Relaxed surfaces of YNi2Zn3 (P6/mmm)

Miller indices refer to the conventional cell with roughly a = 8.7 Å, c = 4.1 Å. A slab's termination, or an adsorbate's site, needn't be the most stable one. Unless it was free, the lattice is the bulk crystal's, which may come from another functional.

A (10-10) slab (12 Ni, 6 Y and 18 Zn atoms), relaxed in r2SCAN:
36
Lattice="4.0683 0 0 0 8.7963 0 0 0 30.5356" pbc="T T F"
Zn 0 6.616 7.709
Ni 0 4.371 8.859
Y 2.034 0.042 9.042
Zn 2.034 3.106 9.189
Zn 2.034 5.661 9.184
Ni 0 1.989 9.974
Ni 0 6.863 10.011
Zn 0 0.003 11.448
Zn 2.034 6.983 11.449
Zn 2.034 1.814 11.459
Y 0 4.388 11.475
Ni 0 1.974 12.848
Ni 0 6.807 12.877
Zn 2.034 3.104 13.69
Zn 2.034 5.679 13.69
Y 2.034 8.783 13.99
Ni 0 4.396 14.25
Zn 0 2.189 15.25
Zn 0 6.588 15.286
Ni 0 8.795 16.285
Y 2.034 4.385 16.546
Zn 2.034 1.281 16.846
Zn 2.034 7.502 16.845
Ni 0 2.409 17.659
Ni 0 6.373 17.688
Zn 2.034 2.585 19.086
Zn 0 4.402 19.088
Zn 2.034 6.212 19.077
Y 0 8.786 19.061
Ni 0 2.465 20.525
Ni 0 6.387 20.561
Zn 2.034 7.504 21.346
Zn 2.034 1.263 21.352
Y 2.034 4.44 21.493
Ni 0 8.77 21.677
Zn 0 2.218 22.826

A (10-10) slab (12 Ni, 6 Y and 18 Zn atoms), relaxed in r2SCAN with the first 12 atoms held:
36
Lattice="4.0683 0 0 0 8.7963 0 0 0 29.5102" pbc="T T F"
Ni 0 1.988 12.851
Ni 0 6.809 12.851
Zn 2.034 3.107 13.695
Zn 2.034 5.689 13.695
Y 2.034 0 13.998
Ni 0 4.398 14.242
Zn 0 2.199 15.268
Zn 0 6.597 15.268
Ni 0 0 16.293
Y 2.034 4.398 16.537
Zn 2.034 1.291 16.841
Zn 2.034 7.505 16.841
Zn 0 2.19 7.684
Zn 0 6.606 7.684
Ni 0 4.398 8.745
Y 2.034 0 8.975
Zn 2.034 3.133 9.159
Zn 2.034 5.663 9.159
Ni 0 1.95 10.018
Ni 0 6.846 10.018
Zn 2.034 1.826 11.437
Zn 2.034 6.97 11.437
Zn 0 0 11.457
Y 0 4.398 11.487
Ni 0 2.416 17.673
Ni 0 6.381 17.673
Y 0 0 19.073
Zn 2.034 2.588 19.069
Zn 0 4.398 19.086
Zn 2.034 6.209 19.069
Ni 0 2.438 20.573
Ni 0 6.358 20.573
Zn 2.034 1.297 21.345
Zn 2.034 7.499 21.345
Y 2.034 4.398 21.412
Ni 0 0 21.594

A (11-20) slab (36 Ni, 18 Y and 54 Zn atoms), relaxed in r2SCAN with the first 40 atoms held:
108
Lattice="8.1365 0 0 0 15.2356 0 0 0 28.4944" pbc="T T F"
Zn 2.034 5.382 12.048
Zn 6.102 5.382 12.048
Zn 2.034 9.854 12.048
Zn 6.102 9.854 12.048
Zn 2.034 0 12.574
Zn 6.102 0 12.574
Ni 0 1.392 12.745
Ni 4.068 1.392 12.745
Ni 0 13.844 12.745
Ni 4.068 13.844 12.745
Zn 0 3.809 12.956
Zn 4.068 3.809 12.956
Zn 0 11.427 12.956
Zn 4.068 11.427 12.956
Ni 0 6.226 13.168
Ni 4.068 6.226 13.168
Ni 0 9.01 13.168
Ni 4.068 9.01 13.168
Zn 2.034 7.618 13.339
Zn 6.102 7.618 13.339
Zn 2.034 2.236 13.864
Zn 6.102 2.236 13.864
Zn 2.034 13 13.864
Zn 6.102 13 13.864
Y 0 0 15.155
Y 4.068 0 15.155
Ni 0 2.784 15.155
Ni 4.068 2.784 15.155
Y 2.034 5.079 15.155
Y 6.102 5.079 15.155
Zn 0 7.618 15.155
Zn 4.068 7.618 15.155
Y 2.034 10.157 15.155
Y 6.102 10.157 15.155
Ni 0 12.452 15.155
Ni 4.068 12.452 15.155
Zn 2.034 2.236 16.446
Zn 6.102 2.236 16.446
Zn 2.034 13 16.446
Zn 6.102 13 16.446
Zn 6.102 2.322 7.798
Zn 2.034 12.914 7.798
Zn 2.034 7.616 8.195
Zn 6.102 7.619 8.195
Ni 0.003 6.31 8.526
Ni 4.066 6.31 8.526
Ni 4.071 8.926 8.526
Ni 8.134 8.926 8.526
Zn 4.08 3.735 8.614
Zn 8.125 3.735 8.614
Zn 0.012 11.501 8.614
Zn 4.056 11.501 8.614
Zn 2.034 0.179 8.741
Zn 6.102 15.057 8.741
Ni 4.171 1.33 8.833
Ni 8.034 1.33 8.833
Ni 0.103 13.906 8.833
Ni 3.966 13.906 8.833
Zn 2.034 5.318 9.375
Zn 6.102 5.354 9.411
Zn 2.034 9.881 9.411
Zn 6.102 9.918 9.375
Y 2.034 2.521 10.711
Ni 0.014 4.833 10.743
Ni 4.054 4.833 10.743
Ni 4.083 10.402 10.743
Ni 8.122 10.402 10.743
Y 6.102 12.715 10.711
Zn 0 0 10.792
Zn 4.068 0 10.792
Y 6.102 2.491 10.75
Y 0 7.618 10.793
Y 4.068 7.618 10.793
Y 2.034 12.744 10.75
Zn 2.034 7.608 16.976
Zn 6.102 7.628 16.976
Ni 0.009 6.251 17.159
Ni 4.059 6.251 17.159
Ni 4.078 8.984 17.159
Ni 8.127 8.984 17.159
Zn 0.033 3.834 17.308
Zn 4.035 3.834 17.308
Zn 4.101 11.402 17.308
Zn 8.104 11.402 17.308
Ni 0.001 1.458 17.658
Ni 4.067 1.458 17.658
Ni 4.069 13.777 17.658
Ni 8.135 13.777 17.658
Zn 2.034 0.009 17.764
Zn 6.102 15.227 17.764
Zn 6.102 5.398 18.185
Zn 2.034 9.837 18.185
Zn 2.034 5.47 18.428
Zn 6.102 9.765 18.428
Y 6.102 2.58 19.464
Y 2.034 2.656 19.494
Ni 4.126 4.807 19.47
Ni 8.079 4.807 19.47
Y 0 7.618 19.536
Y 4.068 7.618 19.536
Ni 0.058 10.428 19.47
Ni 4.011 10.428 19.47
Y 6.102 12.58 19.494
Y 2.034 12.655 19.464
Zn 0 0 19.56
Zn 4.068 0 19.56
Zn 6.102 5.327 20.722
Zn 2.034 9.909 20.722

A (0001) slab (18 Ni, 9 Y and 27 Zn atoms), relaxed in r2SCAN with the first 18 atoms held:
54
Lattice="8.7963 0 0 -4.3981 7.6178 0 0 0 25.4706" pbc="T T F"
Zn 2.582 0 11.718
Zn 6.214 0 11.718
Zn -1.291 2.236 11.718
Zn 1.291 2.236 11.718
Y 4.398 2.539 11.718
Y 0 5.079 11.718
Zn -3.107 5.382 11.718
Zn 3.107 5.382 11.718
Y 0 0 13.752
Zn 4.398 0 13.752
Ni 2.411 1.392 13.752
Ni 6.386 1.392 13.752
Ni 0 2.784 13.752
Zn -2.199 3.809 13.752
Zn 2.199 3.809 13.752
Ni 4.398 4.834 13.752
Ni -1.988 6.226 13.752
Ni 1.988 6.226 13.752
Zn 2.691 0 7.66
Zn 6.105 0 7.66
Zn -1.346 2.331 7.66
Zn 1.346 2.331 7.66
Zn -3.052 5.287 7.66
Zn 3.052 5.287 7.66
Y 4.398 2.539 7.896
Y 0 5.079 7.896
Y 0 0 9.5
Ni 2.402 1.387 9.68
Ni 6.394 1.387 9.68
Ni 0 2.774 9.68
Ni 4.398 4.844 9.68
Ni -1.996 6.231 9.68
Ni 1.996 6.231 9.68
Zn 4.398 0 9.789
Zn -2.199 3.809 9.789
Zn 2.199 3.809 9.789
Zn 2.555 0 15.759
Zn 6.241 0 15.759
Zn -1.278 2.213 15.759
Zn 1.278 2.213 15.759
Zn -3.12 5.405 15.759
Zn 3.12 5.405 15.759
Y 4.398 2.539 15.932
Y 0 5.079 15.932
Ni 2.403 1.387 17.706
Ni 6.393 1.387 17.706
Ni 0 2.775 17.706
Ni 4.398 4.843 17.706
Ni -1.995 6.23 17.706
Ni 1.995 6.23 17.706
Y 0 0 17.802
Zn 4.398 0 17.894
Zn -2.199 3.809 17.894
Zn 2.199 3.809 17.894

A (30-31) slab (30 Ni, 15 Y and 45 Zn atoms), relaxed in r2SCAN with the first 26 atoms held:
90
Lattice="8.7963 0 0 4.3981 14.387 0 0 0 25.8633" pbc="T T F"
Ni 2.411 2.714 10.985
Ni 6.386 2.714 10.985
Zn 7.505 9.812 11.139
Zn 10.087 9.812 11.139
Ni 8.796 11.827 11.751
Zn 4.398 6.902 11.958
Y 8.796 6.902 11.958
Ni 8.796 1.977 12.165
Zn 1.291 3.993 12.778
Zn 7.505 3.993 12.778
Ni 6.386 11.09 12.932
Ni 11.207 11.09 12.932
Zn 2.199 1.434 13.035
Zn 6.597 1.434 13.035
Y 4.398 3.832 13.035
Zn 6.214 8.628 13.035
Zn 11.378 8.628 13.035
Y 4.398 13.424 13.035
Ni 2.411 6.165 13.139
Ni 6.386 6.165 13.139
Zn 7.505 13.263 13.293
Zn 10.087 13.263 13.293
Ni 4.398 0.891 13.905
Zn 4.398 10.353 14.112
Y 8.796 10.353 14.112
Ni 8.796 5.428 14.32
Y 4.397 14.361 7.787
Zn 4.398 0.03 7.913
Ni 4.399 9.501 8.262
Zn 5.749 11.508 8.38
Zn 11.843 11.507 8.381
Zn 2.523 1.773 8.658
Zn 6.272 1.773 8.657
Zn 6.673 9.018 8.704
Zn 10.92 9.019 8.704
Ni 2.433 4.238 8.805
Ni 6.363 4.238 8.804
Y 4.399 6.611 8.825
Y 8.796 11.463 8.832
Ni 6.754 13.657 8.845
Ni 10.837 13.657 8.845
Zn 7.523 6.375 8.898
Zn 10.071 6.375 8.898
Ni 8.797 8.374 9.576
Y 8.796 3.491 9.733
Zn 4.398 3.361 9.79
Ni 4.398 12.914 9.957
Zn 1.276 0.56 10.62
Zn 7.519 0.56 10.62
Ni 2.43 7.654 10.734
Ni 6.366 7.654 10.734
Y 4.398 9.942 10.842
Zn 2.567 5.211 10.918
Zn 6.229 5.211 10.918
Zn 6.59 12.388 10.91
Zn 11.002 12.388 10.909
Y 4.398 0.42 10.952
Zn 7.528 7.461 14.908
Zn 10.065 7.461 14.909
Ni 2.042 0.154 15.107
Ni 6.755 0.154 15.107
Zn 2.239 4.863 15.145
Zn 6.557 4.863 15.145
Y 8.796 2.536 15.22
Y 4.398 7.28 15.21
Zn 6.24 12.045 15.151
Zn 11.352 12.045 15.151
Ni 6.367 9.602 15.325
Ni 11.226 9.602 15.325
Zn 3.132 2.295 15.474
Zn 5.665 2.295 15.473
Ni 4.398 4.281 16.168
Zn 4.398 13.809 16.175
Y 8.797 13.762 16.374
Ni 8.796 8.876 16.5
Ni 1.936 3.565 17.113
Ni 6.861 3.566 17.113
Y 8.797 5.693 17.195
Y 4.398 10.598 17.23
Zn 7.526 10.884 17.157
Zn 10.067 10.884 17.157
Ni 6.337 13.014 17.27
Ni 11.256 13.014 17.27
Zn 1.671 1.116 17.365
Zn 7.125 1.117 17.365
Zn 6.665 8.229 17.351
Zn 10.928 8.229 17.351
Zn 3.038 5.695 17.614
Zn 5.759 5.695 17.614
Ni 4.399 7.668 17.803

A (21-31) slab (30 Ni, 15 Y and 45 Zn atoms), relaxed in r2SCAN with the first 32 atoms held:
90
Lattice="9.6915 0 0 -0.5764 11.9685 0 0 0 26.7702" pbc="T T F"
Y 4.269 3.887 11.286
Ni 9.019 9.725 11.324
Zn 0.913 0.011 11.38
Ni 1.612 2.377 11.527
Zn 4.805 8.963 11.789
Zn 3.416 0.847 12.07
Zn 3.127 6.832 12.07
Zn 1.449 4.7 12.35
Ni 4.643 11.286 12.612
Zn 5.918 1.683 12.759
Ni 6.927 3.938 12.815
Y 1.985 9.776 12.853
Zn 8.797 5.536 13.04
Ni 6.831 9.62 13.041
Y 9.115 2.271 13.245
Zn 8.827 8.255 13.245
Ni 1.131 6.891 13.448
Zn 8.857 10.975 13.449
Y 5.977 6.735 13.636
Ni 1.612 0.605 13.674
Zn 2.621 2.859 13.73
Ni 3.319 5.225 13.877
Zn 6.513 11.811 14.139
Zn 5.123 3.695 14.42
Zn 4.835 9.679 14.42
Zn 3.157 7.548 14.701
Ni 6.927 2.166 14.962
Zn 7.626 4.531 15.11
Y 4.269 0.655 15.203
Ni 8.635 6.786 15.166
Ni 9.115 0.5 15.392
Zn 0.814 8.384 15.39
Zn 7.212 10.977 7.818
Zn 1.67 8.173 8.119
Y 8.248 4.079 8.331
Ni 3.035 10.204 8.299
Zn 4.857 11.792 8.261
Ni 0.259 6.212 8.412
Zn 5.505 2.579 8.542
Y 5.24 8.562 8.52
Zn 5.502 5.291 8.675
Ni 7.464 1.175 8.814
Ni 3.543 3.849 8.756
Zn 8.523 8.994 8.828
Ni 7.517 6.718 9.009
Y 2.657 1.099 9.051
Zn 2.947 6.15 9.204
Ni 9.019 11.507 9.223
Zn 1.352 4.138 9.638
Zn 1.155 10.039 9.782
Zn 9.477 1.846 9.961
Ni 3.004 8.407 10.179
Ni 5.22 1.095 10.442
Zn 3.693 10.808 10.447
Ni 5.049 6.791 10.548
Zn 7.126 2.648 10.739
Y 0.291 7.052 10.716
Y 6.857 11.378 10.901
Ni 9.099 4.069 11.05
Zn 7.074 5.436 10.959
Zn 7.12 8.153 11.021
Zn 0.84 11.083 15.549
Y 1.117 5.107 15.577
Zn 1.439 1.846 15.78
Ni 2.835 9.708 15.852
Ni 3.328 3.425 16.045
Zn 4.28 5.676 16.048
Y 7.667 9.59 16.009
Ni 4.987 8.068 16.277
Zn 8.813 2.706 16.438
Zn 7.147 0.59 16.756
Zn 6.842 6.557 16.766
Zn 4.795 10.325 17.08
Ni 8.55 5.001 17.307
Y 5.906 3.43 17.497
Zn -0.322 7.337 17.521
Ni 0.707 9.645 17.483
Ni 1.178 3.223 17.756
Zn 2.471 11.228 17.837
Ni 5.109 0.573 17.895
Zn 3.114 1.87 17.95
Y 2.778 7.903 17.968
Y 0.167 0.331 18.19
Zn 3.142 4.667 18.241
Ni 4.937 6.306 18.198
Ni 6.732 10.822 18.36
Zn 6.072 8.453 18.477
Zn 0.776 5.387 18.698
Zn 8.807 3.26 18.942
Zn 8.533 9.383 18.887

A (20-21) slab (24 Ni, 12 Y and 36 Zn atoms), relaxed in r2SCAN:
72
Lattice="8.7963 0 0 4.3981 11.146 0 0 0 26.4219" pbc="T T F"
Zn 6.256 1.781 7.657
Ni 2.508 4.088 8.245
Ni 6.323 4.069 8.247
Zn 7.537 6.07 8.736
Zn 10.073 6.073 8.72
Y 4.38 6.263 8.718
Ni 4.418 9.172 8.7
Y 8.844 3.103 8.956
Zn 6.681 8.63 9.047
Zn 4.376 2.936 9.091
Zn 10.936 8.644 9.058
Zn 11.862 11.113 9.122
Zn 1.331 0.005 9.166
Y 8.775 11.016 9.627
Ni 8.813 7.869 9.783
Ni 2.364 2.015 9.966
Ni 6.439 2.006 10.015
Zn 2.545 4.483 10.513
Zn 6.248 4.481 10.515
Ni 6.358 6.902 10.79
Ni 11.231 6.919 10.805
Ni 8.775 1.113 10.928
Y 4.4 9.182 11.309
Zn 7.519 8.936 11.581
Zn 10.063 8.959 11.596
Zn 2.17 0.424 11.819
Zn 6.598 0.402 11.818
Y 8.795 5.958 11.846
Zn 4.395 5.943 11.872
Zn 1.281 2.911 12.034
Zn 7.53 2.934 12.054
Y 4.407 2.719 12.309
Ni 8.766 10.841 12.537
Ni 2.405 4.965 12.879
Ni 6.379 4.97 12.881
Zn 6.23 7.424 13.202
Zn 11.363 7.425 13.22
Ni 6.391 9.884 13.543
Ni 11.213 9.879 13.541
Ni 8.827 4.008 13.885
Y 8.788 0.984 14.112
Zn 3.118 0.792 14.388
Zn 5.664 0.769 14.368
Zn 2.228 3.279 14.603
Zn 6.597 3.301 14.604
Zn 4.401 8.906 14.55
Y 8.798 8.891 14.576
Zn 7.53 5.89 14.826
Zn 10.074 5.913 14.84
Y 4.396 5.667 15.113
Ni 4.419 2.59 15.494
Ni 6.362 7.93 15.617
Ni 11.235 7.947 15.632
Zn 6.251 10.366 15.909
Zn 11.344 10.368 15.907
Ni 6.756 1.697 16.406
Ni 2.035 1.688 16.456
Ni 8.779 6.98 16.639
Y 8.818 3.833 16.795
Zn 8.818 0.767 17.33
Zn 3.067 3.698 17.256
Zn 5.731 3.736 17.3
Zn 6.656 6.205 17.364
Zn 10.912 6.219 17.375
Y 4.35 0.6 17.466
Ni 4.378 5.677 17.722
Y 4.417 8.586 17.704
Zn 7.52 8.776 17.702
Zn 10.055 8.779 17.686
Ni 6.288 10.761 18.177
Ni 11.27 10.78 18.175
Zn 6.938 1.922 18.765

A (21-30) slab (24 Ni, 12 Y and 36 Zn atoms), relaxed in r2SCAN with the first 28 atoms held:
72
Lattice="4.0683 0 0 0 23.2728 0 0 0 26.817" pbc="T T F"
Ni 0 14.801 11.304
Zn 2.034 10.751 11.374
Y 2.034 3.325 11.489
Zn 2.034 18.575 11.718
Zn 0 0.831 11.969
Zn 0 12.468 11.969
Zn 2.034 6.36 12.219
Y 2.034 21.61 12.449
Ni 0 10.134 12.633
Zn 2.034 14.184 12.563
Ni 0 19.357 12.882
Zn 2.034 8.8 13.065
Ni 0 7.401 13.159
Zn 0 4.987 13.409
Y 0 16.623 13.409
Ni 0 2.573 13.658
Zn 2.034 1.174 13.753
Ni 0 13.89 13.935
Ni 0 23.113 14.184
Zn 2.034 19.063 14.254
Y 2.034 11.636 14.368
Zn 2.034 3.614 14.598
Zn 0 9.143 14.848
Zn 0 20.779 14.848
Zn 2.034 14.672 15.099
Y 2.034 6.649 15.328
Zn 2.034 22.496 15.443
Ni 0 18.446 15.513
Y 0 23.206 7.826
Zn 2.034 7.826 8.029
Ni 0 9.152 8.182
Ni 0 20.459 8.313
Zn 2.034 2.437 8.542
Ni 0 6.609 8.594
Y 2.034 18.378 8.662
Zn 2.034 10.303 8.797
Zn 0 4.106 9.098
Zn 0 15.795 9.106
Zn 2.034 21.34 9.182
Zn 2.034 5.763 9.59
Ni 0 1.794 9.723
Y 2.034 13.265 9.664
Ni 0 11.101 9.915
Zn 2.034 0.457 10.211
Ni 0 22.379 10.275
Y 0 8.321 10.568
Zn 0 19.984 10.592
Ni 0 17.59 10.688
Zn 2.034 16.151 10.863
Ni 0 5.556 11.041
Ni 0 4.387 15.759
Zn 2.034 17.088 15.961
Ni 0 15.635 16.091
Y 0 1.662 16.243
Zn 0 13.22 16.204
Zn 2.034 9.49 16.723
Ni 0 10.816 16.66
Ni 0 22.132 16.837
Ni 0 8.171 17.063
Zn 2.034 4.188 17.222
Y 2.034 19.911 17.209
Zn 2.034 11.874 17.594
Zn 0 5.824 17.688
Zn 0 17.413 17.705
Zn 2.034 22.966 18.03
Y 2.034 14.858 18.136
Ni 0 3.345 18.232
Zn 2.034 7.335 18.161
Ni 0 12.834 18.45
Ni 0 0.815 18.726
Zn 2.034 2.148 18.805
Zn 0 21.617 19.109

A (11-21) slab (24 Ni, 12 Y and 36 Zn atoms), relaxed in r2SCAN with the first 28 atoms held:
72
Lattice="9.6915 0 0 -2.2841 9.4185 0 0 0 26.5131" pbc="T T F"
Zn 5.441 6.918 10.993
Ni 5.603 2.622 11.253
Y 3.416 4.343 11.253
Ni 1.228 6.064 11.253
Zn 7.119 9.052 11.253
Zn 1.39 1.767 11.513
Zn 6.613 4.791 11.87
Zn 3.098 7.556 11.87
Ni 7.311 7.045 12.603
Ni 5.123 8.766 12.603
Zn 5.411 0.719 12.746
Y 8.261 2.289 12.746
Zn -0.576 5.429 12.746
Y 0.278 8.568 12.746
Ni 3.416 2.091 12.89
Ni 1.228 3.812 12.89
Zn 5.441 3.301 13.623
Zn 1.926 6.066 13.623
Zn 7.149 9.09 13.98
Zn 1.42 1.805 14.24
Ni 7.311 4.793 14.24
Y 5.123 6.514 14.24
Ni 2.935 8.235 14.24
Zn 3.098 3.939 14.5
Zn 7.09 0.309 14.856
Zn -1.371 6.963 14.856
Ni 9.115 1.519 15.589
Ni -0.673 9.216 15.589
Zn 8.273 1.862 7.701
Zn -0.14 8.479 7.701
Zn 3.806 4.839 8.124
Y 1.796 2.284 8.316
Ni 3.884 0.53 8.426
Ni -0.4 3.9 8.426
Zn 5.493 6.985 8.389
Zn 7.048 8.961 8.45
Zn 4.965 2.659 8.754
Zn 1.414 5.452 8.754
Ni 5.658 4.886 9.615
Ni 3.415 6.65 9.615
Y 6.534 0.151 9.768
Ni 9.25 1.613 9.846
Zn 7.398 3.254 9.771
Y -1.393 6.386 9.768
Zn 1.419 7.957 9.771
Ni -0.613 9.37 9.846
Zn 3.722 1.179 10.663
Zn 0.269 3.895 10.663
Y 4.243 1.319 15.744
Zn 7.099 2.84 15.693
Y 0.282 4.434 15.744
Zn 1.087 7.569 15.693
Ni 5.138 4.251 15.861
Ni 2.92 5.995 15.861
Zn 7.132 5.491 16.561
Zn 3.655 8.225 16.561
Zn 1.403 1.784 16.973
Zn 3.14 3.993 17.174
Ni 6.952 0.984 17.298
Ni -0.682 6.988 17.298
Y 6.861 8.724 17.307
Zn 4.762 6.055 17.514
Zn 8.744 2.46 17.928
Zn 0.33 9.077 17.928
Ni 3.386 1.948 18.315
Ni 1.095 3.75 18.315
Y 5.853 3.344 18.462
Y 1.871 6.476 18.462
Zn 5.069 0.268 18.611
Zn -0.935 4.989 18.611
Ni 6.766 6.42 18.693
Ni 4.644 8.088 18.693
